Relaxed structures: Zn0.375Cd0.625Se/Hg0.125Zn0.4375Cd0.3125Mg0.125Se on CdS0.375Se0.625(001)

Each layer is strained to the substrate's lattice, and an alloy is one quasirandom cell.

Bulk Zn0.375Cd0.625Se, strained in its (001) plane (Zn0.375Cd0.625Se), relaxed in r2SCAN+rVV10:
{"group": "Pm", "cell": {"a": 8.515, "b": 8.515, "c": 11.641, "beta": 90.0}, "sites": [["Cd", "1a", 0.4969, 0, 0.0681], ["Cd", "1b", 0.0043, 0.5, 0.0692], ["Cd", "1b", 0.4927, 0.5, 0.5564], ["Cd", "1b", 0.496, 0.5, 0.0688], ["Cd", "2c", 0.2451, 0.2445, 0.8058], ["Cd", "2c", 0.7547, 0.2445, 0.3167], ["Cd", "2c", 0.7563, 0.2446, 0.8075], ["Se", "1a", 0.2365, 0, 0.9438], ["Se", "1a", 0.2493, 0, 0.4384], ["Se", "1a", 0.7494, 0, 0.4538], ["Se", "1a", 0.765, 0, 0.9496], ["Se", "1b", 0.2348, 0.5, 0.4268], ["Se", "1b", 0.2502, 0.5, 0.9322], ["Se", "1b", 0.7502, 0.5, 0.938], ["Se", "1b", 0.7625, 0.5, 0.4429], ["Se", "2c", 0.0015, 0.2502, 0.6668], ["Se", "2c", 0.0135, 0.2359, 0.191], ["Se", "2c", 0.486, 0.2498, 0.2025], ["Se", "2c", 0.5, 0.2361, 0.678], ["Zn", "1a", 0.0043, 0, 0.5566], ["Zn", "1a", 0.0053, 0, 0.0687], ["Zn", "1a", 0.4947, 0, 0.5575], ["Zn", "1b", 0.0046, 0.5, 0.5552], ["Zn", "2c", 0.2445, 0.2445, 0.3188]]}

Bulk Hg0.125Zn0.4375Cd0.3125Mg0.125Se, strained in its (001) plane (5 Cd, 2 Hg, 2 Mg, 16 Se and 7 Zn atoms), relaxed in r2SCAN+rVV10:
32
Lattice="8.515 0 0 0 8.515 0 0 0 11.407" pbc="T T T"
Hg 8.474 0.065 0.733
Hg 4.319 0.072 0.756
Cd 4.304 4.203 0.779
Zn 8.473 4.205 0.794
Se 2.018 4.123 2.155
Se 2.126 0.106 2.26
Se 6.5 4.247 2.283
Se 6.409 8.509 2.387
Zn 2.074 2.14 3.606
Zn 6.435 2.144 3.621
Cd 2.072 6.344 3.61
Zn 6.441 6.353 3.635
Se 4.252 2.093 4.814
Se 4.368 6.426 4.95
Se 8.513 2.128 4.989
Se 8.401 6.386 5.125
Mg 4.284 0.048 6.369
Zn 8.487 0.046 6.375
Cd 4.279 4.213 6.366
Zn 8.484 4.215 6.359
Se 2.055 0.052 7.705
Se 2.01 4.202 7.72
Se 6.464 0.127 7.791
Se 6.498 4.146 7.797
Mg 2.073 2.13 9.226
Zn 6.443 2.143 9.218
Cd 2.064 6.384 9.207
Cd 6.445 6.392 9.21
Se 4.335 2.156 10.496
Se 8.434 2.267 10.661
Se 4.255 6.375 10.677
Se 8.513 6.257 10.839

A superlattice of the two layers (22 Cd, 4 Hg, 2 Mg, 48 Se and 20 Zn atoms), relaxed in r2SCAN:
96
Lattice="8.515 0 0 0 8.515 0 0 0 34.5724" pbc="T T T"
Cd 4.268 0.075 0.743
Zn 8.493 0.081 0.758
Cd 4.273 4.189 0.808
Cd 8.498 4.201 0.791
Se 2.007 0.124 2.161
Se 6.499 0.142 2.197
Se 2.124 4.134 2.335
Se 6.39 4.125 2.371
Cd 2.079 6.437 3.644
Zn 2.079 2.076 3.688
Zn 6.432 2.079 3.717
Cd 6.431 6.44 3.652
Se 4.248 1.999 4.954
Se 0.006 2.121 5.093
Se 4.252 6.497 5.121
Se 0 6.384 5.251
Zn 4.251 0.035 6.439
Zn 8.514 0.032 6.461
Zn 0.001 4.218 6.476
Cd 4.254 4.202 6.455
Se 2.128 0.014 7.738
Se 6.38 0.014 7.735
Se 2.01 4.259 7.882
Se 6.502 4.258 7.879
Cd 2.081 2.082 9.365
Cd 6.431 2.082 9.366
Cd 2.082 6.45 9.38
Cd 6.43 6.45 9.381
Se 4.255 2.109 10.84
Se 4.255 6.418 10.896
Se 0 1.997 10.976
Se 0.001 6.54 11.031
Cd 0.005 4.245 12.373
Cd 4.251 4.236 12.381
Zn 0.002 0.046 12.463
Cd 4.252 0.037 12.472
Se 2.004 0.11 13.913
Se 6.508 0.104 13.896
Se 2.127 4.158 13.934
Se 6.387 4.164 13.913
Zn 2.083 2.137 15.33
Zn 6.428 2.138 15.294
Cd 6.43 6.391 15.34
Cd 2.083 6.394 15.351
Se 4.273 2.131 16.553
Se 8.494 2.269 16.683
Se 4.261 6.384 16.819
Se 8.51 6.239 16.944
Hg 8.483 0.083 18.195
Hg 4.316 0.101 18.27
Cd 4.294 4.173 18.254
Zn 8.49 4.176 18.286
Se 2.023 4.107 19.653
Se 2.114 0.104 19.758
Se 6.502 4.217 19.755
Se 6.427 8.505 19.87
Zn 2.074 2.128 21.105
Zn 6.439 2.127 21.114
Cd 2.076 6.338 21.093
Zn 6.444 6.337 21.109
Se 4.257 2.082 22.308
Se 4.376 6.419 22.431
Se 8.514 2.122 22.482
Se 8.402 6.374 22.604
Mg 4.288 0.038 23.849
Zn 8.485 4.208 23.84
Zn 8.488 0.036 23.854
Cd 4.283 4.207 23.851
Se 2.06 0.048 25.184
Se 2.009 4.192 25.204
Se 6.463 0.123 25.269
Se 6.503 4.138 25.28
Mg 2.07 2.123 26.703
Zn 6.444 2.136 26.7
Cd 2.065 6.378 26.682
Cd 6.446 6.387 26.683
Se 4.331 2.164 27.97
Se 8.438 2.26 28.145
Se 4.257 6.364 28.147
Se 8.512 6.259 28.317
Hg 4.324 0.069 29.614
Hg 8.471 0.061 29.632
Cd 4.308 4.206 29.672
Zn 8.472 4.208 29.678
Se 2.014 4.13 31.043
Se 2.145 0.1 31.133
Se 6.508 4.256 31.183
Se 6.386 8.503 31.271
Zn 2.084 2.132 32.472
Zn 6.425 2.136 32.5
Cd 2.088 6.353 32.499
Zn 6.43 6.365 32.546
Se 4.25 2.166 33.7
Se 0.004 2.037 33.831
Se 4.362 6.358 33.883
Se 8.415 6.493 34.01
